Relaxed structures: I4/mmm MoSi2(110) on P-4m2 InGaP2(100) [zincblende (110)]

5 cells of MoSi2(110) on 4 of InGaP2(100), with [3-31] along [010]; the film is strained by +1.8% and +1.1% in the plane and −0.3% along its normal. The learned potential PET-MAD placed the film on the substrate, for up to three pairs of terminations. DFT then relaxed up to 6 Å on each side of the interface, with the rest of the substrate held and the rest of the film rigid, and the same atoms of each slab alone.

The interface (24 Ga, 24 In, 30 Mo, 48 P and 60 Si atoms), relaxed in r2SCAN+rVV10:
186
Lattice="-7.9693 0 0 -3.9847 -11.4185 0 0 0 50.4" pbc="T T F"
P -9.967 -7.467 7.472
P -5.983 -7.467 7.472
P -5.983 -1.758 7.472
P -1.998 -1.758 7.472
In -7.976 -6.113 8.039
In -3.991 -6.113 8.039
In -7.976 -0.404 8.039
In -3.991 -0.404 8.039
P -7.968 -9.884 9.611
P -3.984 -9.884 9.611
Ga -9.96 -8.574 9.582
Ga -5.975 -8.574 9.582
P -7.968 -4.175 9.611
P -3.984 -4.175 9.611
Ga -5.975 -2.865 9.582
Ga -1.99 -2.865 9.582
P -9.962 -7.285 11.611
P -5.977 -7.285 11.611
In -7.968 -5.722 11.644
In -3.984 -5.722 11.644
P -5.977 -1.576 11.611
P -1.993 -1.576 11.611
In -7.968 -0.013 11.644
In -3.984 -0.013 11.644
P -7.969 -9.87 13.612
P -3.985 -9.87 13.612
Ga -9.962 -8.564 13.612
Ga -5.977 -8.564 13.612
P -7.969 -4.161 13.612
P -3.985 -4.161 13.612
Ga -5.977 -2.855 13.612
Ga -1.992 -2.855 13.612
P -9.962 -7.257 15.605
P -5.977 -7.257 15.605
In -7.969 -5.709 15.605
In -3.985 -5.709 15.605
P -5.977 -1.548 15.605
P -1.992 -1.548 15.605
In -3.985 0 15.605
In 0 0 15.605
P -7.969 -9.87 17.597
P -3.985 -9.87 17.597
Ga -9.962 -8.564 17.597
Ga -5.977 -8.564 17.597
P -7.969 -4.161 17.597
P -3.985 -4.161 17.597
Ga -5.977 -2.855 17.597
Ga -1.992 -2.855 17.597
P -9.962 -7.257 19.589
P -5.977 -7.257 19.589
In -7.969 -5.709 19.589
In -3.985 -5.709 19.589
P -5.977 -1.548 19.589
P -1.992 -1.548 19.589
In -3.985 0 19.589
In 0 0 19.589
P -7.969 -9.87 21.582
P -3.985 -9.87 21.582
Ga -9.962 -8.564 21.582
Ga -5.977 -8.564 21.582
P -7.969 -4.161 21.582
P -3.985 -4.161 21.582
Ga -5.977 -2.855 21.582
Ga -1.992 -2.855 21.582
P -9.962 -7.257 23.574
P -5.977 -7.257 23.574
In -7.969 -5.709 23.574
In -3.985 -5.709 23.574
P -5.977 -1.548 23.574
P -1.992 -1.548 23.574
In -3.985 0 23.574
In 0 0 23.574
P -3.964 -9.806 25.513
Ga -5.931 -2.909 25.537
Ga -1.991 -2.908 25.505
P -7.987 -9.814 25.598
Ga -9.971 -8.495 25.598
Ga -5.969 -8.538 25.553
P -7.959 -4.205 25.613
P -3.953 -4.232 25.638
P -2.016 -1.405 27.303
In -7.904 -0.068 27.345
P -5.973 -7.25 27.533
P -5.899 -1.546 27.475
In -7.973 -11.299 27.646
In -8.025 -5.786 27.637
P -10.032 -7.342 27.714
In -4.03 -5.635 27.798
Ga -1.728 -2.592 29.255
P -3.998 -10.311 29.535
Ga -9.965 -8.942 29.541
Ga -5.303 -8.308 29.526
P -8.017 -4.167 29.537
Ga -6.08 -2.782 29.458
P -3.785 -3.758 29.681
P -7.438 -10.103 29.942
Si -3.419 -4.861 31.631
Si -3.535 -0.226 31.649
Si -10.148 -7.019 31.722
Si -2.062 -2.402 31.738
Mo -0.731 -0.139 31.699
Si -3.464 -9.276 31.831
Si -6.199 -9.227 31.836
Si -7.48 -6.97 31.811
Si -6.12 -4.834 31.815
Mo -4.854 -2.473 31.793
Si -7.439 -2.433 31.799
Si -6.124 -0.201 31.79
Mo -8.839 -9.265 31.863
Mo -4.847 -7.082 31.851
Mo -8.713 -4.728 31.882
Mo -6.805 -10.476 33.976
Si -4.159 -10.472 33.976
Si -9.458 -10.431 34.009
Si -8.15 -8.158 34.017
Mo -10.79 -8.14 34.048
Si -5.463 -8.135 34.027
Si -9.453 -5.879 34.011
Si -4.157 -5.879 34.006
Si -8.113 -3.616 34.01
Si -5.456 -3.578 33.973
Mo -2.812 -3.599 33.964
Mo -6.806 -1.295 34.035
Si -4.164 -1.333 33.979
Si -1.471 -1.298 33.974
Mo -6.793 -5.89 34.074
Si -3.463 -4.716 36.243
Si -2.156 -2.468 36.232
Si -3.468 -0.157 36.248
Mo -8.785 -9.311 36.265
Si -6.144 -9.324 36.252
Si -3.475 -9.292 36.252
Si -10.13 -7.028 36.261
Si -7.455 -7.009 36.27
Mo -4.804 -7.022 36.275
Mo -8.794 -4.728 36.27
Si -6.134 -4.742 36.258
Mo -4.798 -2.452 36.256
Si -7.453 -2.438 36.257
Si -6.142 -0.18 36.259
Mo -0.826 -0.165 36.255
Si -4.147 -10.464 38.505
Si -9.447 -10.423 38.507
Mo -6.797 -10.447 38.505
Mo -10.782 -8.163 38.505
Si -8.132 -8.18 38.505
Si -5.462 -8.14 38.507
Si -9.447 -5.856 38.507
Mo -6.797 -5.879 38.505
Si -4.147 -5.897 38.505
Si -8.132 -3.613 38.505
Si -5.462 -3.572 38.507
Mo -2.813 -3.596 38.505
Mo -6.797 -1.312 38.505
Si -4.147 -1.329 38.505
Si -1.478 -1.289 38.507
Mo -8.787 -9.304 40.718
Mo -4.803 -7.021 40.718
Mo -8.787 -4.737 40.718
Mo -4.803 -2.453 40.718
Mo -0.818 -0.17 40.718
Si -6.139 -9.316 40.759
Si -3.465 -9.288 40.76
Si -10.124 -7.032 40.759
Si -7.45 -7.004 40.76
Si -6.139 -4.749 40.759
Si -3.465 -4.721 40.76
Si -2.155 -2.465 40.759
Si -7.45 -2.437 40.76
Si -6.139 -0.181 40.759
Si -3.465 -0.153 40.76
Mo -6.79 -10.445 42.887
Mo -10.774 -8.162 42.887
Mo -6.79 -5.878 42.887
Mo -2.805 -3.594 42.887
Mo -6.79 -1.311 42.887
Si -4.149 -10.464 42.973
Si -9.433 -10.428 42.974
Si -8.134 -8.18 42.973
Si -5.448 -8.144 42.974
Si -9.433 -5.861 42.974
Si -4.149 -5.897 42.973
Si -8.134 -3.613 42.973
Si -5.448 -3.577 42.974
Si -4.149 -1.329 42.973
Si -1.463 -1.293 42.974

The strained slab of I4/mmm MoSi2(110) alone (30 Mo and 60 Si atoms), relaxed in r2SCAN+rVV10:
90
Lattice="-7.9693 0 0 -3.9847 -11.4185 0 0 0 25.6" pbc="T T F"
Si -6.168 -9.323 7.178
Si -3.401 -9.238 7.178
Si -10.152 -7.039 7.178
Si -7.386 -6.955 7.178
Si -6.168 -4.755 7.178
Si -3.401 -4.671 7.178
Si -2.183 -2.472 7.178
Si -7.386 -2.387 7.178
Si -6.168 -0.188 7.178
Si -3.401 -0.104 7.178
Mo -8.769 -9.28 7.257
Mo -4.784 -6.997 7.257
Mo -8.769 -4.713 7.257
Mo -4.784 -2.429 7.257
Mo -0.8 -0.146 7.257
Si -9.419 -10.404 9.399
Mo -6.778 -10.423 9.443
Si -4.136 -10.443 9.4
Si -8.12 -8.159 9.4
Mo -10.762 -8.139 9.443
Si -5.435 -8.12 9.399
Mo -6.778 -5.856 9.443
Si -4.136 -5.875 9.4
Si -9.419 -5.836 9.399
Si -8.12 -3.592 9.4
Si -5.435 -3.553 9.399
Mo -2.793 -3.572 9.443
Mo -6.777 -1.288 9.443
Si -4.136 -1.308 9.4
Si -1.45 -1.269 9.399
Mo -8.771 -9.282 11.673
Si -6.12 -9.292 11.671
Si -3.452 -9.272 11.67
Si -10.105 -7.008 11.671
Si -7.436 -6.989 11.67
Mo -4.786 -6.999 11.673
Mo -8.771 -4.715 11.673
Si -6.12 -4.725 11.671
Si -3.452 -4.705 11.67
Si -7.436 -2.421 11.67
Mo -4.786 -2.431 11.673
Si -2.136 -2.441 11.671
Si -6.12 -0.158 11.671
Si -3.452 -0.138 11.67
Mo -0.801 -0.148 11.673
Si -9.43 -10.403 13.918
Mo -6.78 -10.426 13.916
Si -4.129 -10.443 13.916
Si -8.114 -8.16 13.916
Mo -10.764 -8.143 13.916
Si -5.445 -8.119 13.918
Mo -6.78 -5.859 13.916
Si -4.129 -5.876 13.916
Si -9.43 -5.836 13.918
Si -8.114 -3.592 13.916
Si -5.445 -3.552 13.918
Mo -2.795 -3.575 13.916
Mo -6.78 -1.292 13.916
Si -4.129 -1.309 13.916
Si -1.46 -1.268 13.918
Mo -8.77 -9.284 16.129
Mo -4.785 -7 16.129
Mo -8.77 -4.716 16.129
Mo -4.785 -2.433 16.129
Mo -0.801 -0.149 16.129
Si -6.122 -9.296 16.169
Si -3.448 -9.268 16.171
Si -10.107 -7.012 16.169
Si -7.433 -6.984 16.171
Si -6.122 -4.728 16.169
Si -3.448 -4.7 16.171
Si -7.433 -2.417 16.171
Si -2.137 -2.445 16.169
Si -6.122 -0.161 16.169
Si -3.448 -0.133 16.171
Mo -6.772 -10.425 18.298
Mo -10.757 -8.141 18.298
Mo -6.772 -5.858 18.298
Mo -2.788 -3.574 18.298
Mo -6.772 -1.29 18.298
Si -9.415 -10.407 18.385
Si -4.132 -10.444 18.384
Si -8.116 -8.16 18.384
Si -5.431 -8.124 18.385
Si -4.132 -5.876 18.384
Si -9.415 -5.84 18.385
Si -8.116 -3.592 18.384
Si -5.431 -3.556 18.385
Si -4.132 -1.309 18.384
Si -1.446 -1.273 18.385

The interface (24 Ga, 24 In, 30 Mo, 48 P and 60 Si atoms), relaxed in r2SCAN+rVV10:
186
Lattice="-7.9693 0 0 -3.9847 -11.4185 0 0 0 50.4" pbc="T T F"
P -7.974 -9.969 7.348
P -3.989 -9.969 7.348
P -7.974 -4.26 7.348
P -3.989 -4.26 7.348
Ga -9.965 -8.921 8.043
Ga -5.981 -8.921 8.043
Ga -5.981 -3.212 8.043
Ga -1.996 -3.212 8.043
In -7.968 -11.402 9.485
In -3.983 -11.402 9.485
In -7.968 -5.693 9.485
In -3.983 -5.693 9.485
P -9.962 -7.24 9.66
P -5.977 -7.24 9.66
P -5.977 -1.53 9.66
P -1.992 -1.53 9.66
P -7.968 -9.896 11.569
P -3.983 -9.896 11.569
Ga -9.959 -8.581 11.634
Ga -5.975 -8.581 11.634
P -7.968 -4.187 11.569
P -3.983 -4.187 11.569
Ga -5.975 -2.872 11.634
Ga -1.99 -2.872 11.634
P -9.962 -7.257 13.592
P -5.977 -7.257 13.592
In -7.969 -5.709 13.592
In -3.985 -5.709 13.592
P -5.977 -1.548 13.592
P -1.992 -1.548 13.592
In -3.985 0 13.592
In 0 0 13.592
P -7.969 -9.87 15.584
P -3.985 -9.87 15.584
Ga -9.962 -8.564 15.584
Ga -5.977 -8.564 15.584
P -7.969 -4.161 15.584
P -3.985 -4.161 15.584
Ga -5.977 -2.855 15.584
Ga -1.992 -2.855 15.584
P -9.962 -7.257 17.577
P -5.977 -7.257 17.577
In -7.969 -5.709 17.577
In -3.985 -5.709 17.577
P -5.977 -1.548 17.577
P -1.992 -1.548 17.577
In -3.985 0 17.577
In 0 0 17.577
P -7.969 -9.87 19.569
P -3.985 -9.87 19.569
Ga -9.962 -8.564 19.569
Ga -5.977 -8.564 19.569
P -7.969 -4.161 19.569
P -3.985 -4.161 19.569
Ga -5.977 -2.855 19.569
Ga -1.992 -2.855 19.569
P -9.962 -7.257 21.561
P -5.977 -7.257 21.561
In -7.969 -5.709 21.561
In -3.985 -5.709 21.561
P -5.977 -1.548 21.561
P -1.992 -1.548 21.561
In -3.985 0 21.561
In 0 0 21.561
P -7.969 -9.87 23.554
P -3.985 -9.87 23.554
Ga -9.962 -8.564 23.554
Ga -5.977 -8.564 23.554
P -7.969 -4.161 23.554
P -3.985 -4.161 23.554
Ga -5.977 -2.855 23.554
Ga -1.992 -2.855 23.554
P -9.965 -7.219 25.539
In -7.959 -5.722 25.525
In -4.004 -5.718 25.54
P -2.002 -1.494 25.516
In -7.99 -11.394 25.565
In -3.986 -11.394 25.556
P -5.982 -7.279 25.568
P -5.992 -1.54 25.551
P -3.965 -9.788 27.529
Ga -9.96 -8.575 27.468
P -8.065 -4.119 27.459
P -3.936 -4.076 27.451
Ga -6.012 -2.942 27.484
P -8.002 -9.814 27.559
Ga -5.987 -8.487 27.648
Ga -1.992 -2.695 27.563
P -1.968 -1.219 29.381
In -11.665 -11.36 29.485
In -8.187 -5.554 29.485
In -4.238 -0.024 29.498
P -6.028 -7.13 29.567
In -3.981 -5.346 29.56
P -6.015 -2.071 29.668
P -9.992 -8.113 30.246
Mo -2.054 -5.82 31.776
Si -7.292 -10.384 31.891
Mo -9.97 -10.32 31.855
Si -4.742 -10.289 31.852
Si -8.471 -8.178 31.911
Si -3.562 -8.04 31.891
Si -8.681 -3.453 31.854
Mo -6.015 -3.483 31.882
Si -3.347 -3.511 31.852
Si -4.666 -1.238 31.944
Mo -6.024 -8.034 31.985
Si -7.318 -5.789 32.001
Si -4.771 -5.768 32
Mo -2.014 -1.266 31.978
Si -7.366 -1.248 31.961
Si -9.373 -9.229 34.085
Si -6.689 -9.217 34.149
Mo -4.031 -9.216 34.118
Mo -8.042 -6.93 34.134
Si -2.675 -6.916 34.072
Si -9.356 -4.671 34.07
Si -6.695 -4.618 34.147
Mo -4.023 -4.65 34.112
Mo -8.008 -2.38 34.147
Si -5.377 -2.393 34.103
Si -2.693 -2.362 34.114
Mo -4.029 -0.071 34.129
Si -1.366 -0.089 34.113
Si -6.665 -0.047 34.099
Si -5.375 -6.955 34.162
Mo -10.01 -10.356 36.367
Si -7.366 -10.378 36.38
Si -4.687 -10.341 36.377
Si -8.68 -8.057 36.379
Mo -6.027 -8.072 36.372
Si -3.376 -8.085 36.369
Si -7.368 -5.805 36.386
Si -4.68 -5.771 36.379
Mo -2.046 -5.787 36.364
Si -8.678 -3.49 36.376
Mo -6.016 -3.51 36.371
Si -3.375 -3.519 36.382
Si -7.362 -1.235 36.375
Si -4.689 -1.208 36.374
Mo -2.044 -1.223 36.37
Si -9.353 -9.234 38.62
Si -6.684 -9.193 38.622
Mo -4.034 -9.217 38.62
Si -5.368 -6.95 38.62
Mo -8.019 -6.933 38.62
Si -2.699 -6.91 38.622
Si -9.353 -4.666 38.62
Si -6.684 -4.626 38.622
Mo -4.034 -4.649 38.62
Mo -8.019 -2.365 38.62
Si -5.368 -2.383 38.62
Si -2.699 -2.342 38.622
Si -6.684 -0.058 38.622
Mo -4.034 -0.082 38.62
Si -1.384 -0.099 38.62
Mo -10.009 -10.358 40.833
Mo -6.024 -8.074 40.833
Mo -2.04 -5.79 40.833
Mo -6.024 -3.507 40.833
Mo -2.04 -1.223 40.833
Si -7.361 -10.37 40.874
Si -4.687 -10.342 40.875
Si -8.672 -8.058 40.875
Si -3.376 -8.086 40.874
Si -7.361 -5.802 40.874
Si -4.687 -5.774 40.875
Si -8.672 -3.491 40.875
Si -3.376 -3.519 40.874
Si -7.361 -1.235 40.874
Si -4.687 -1.207 40.875
Mo -4.027 -9.215 43.002
Mo -8.011 -6.932 43.002
Mo -4.027 -4.648 43.002
Mo -8.011 -2.364 43.002
Mo -4.027 -0.081 43.002
Si -9.355 -9.234 43.088
Si -6.67 -9.198 43.089
Si -5.371 -6.95 43.088
Si -2.685 -6.914 43.089
Si -9.355 -4.666 43.088
Si -6.67 -4.63 43.089
Si -5.371 -2.383 43.088
Si -2.685 -2.347 43.089
Si -6.67 -0.063 43.089
Si -1.386 -0.099 43.088
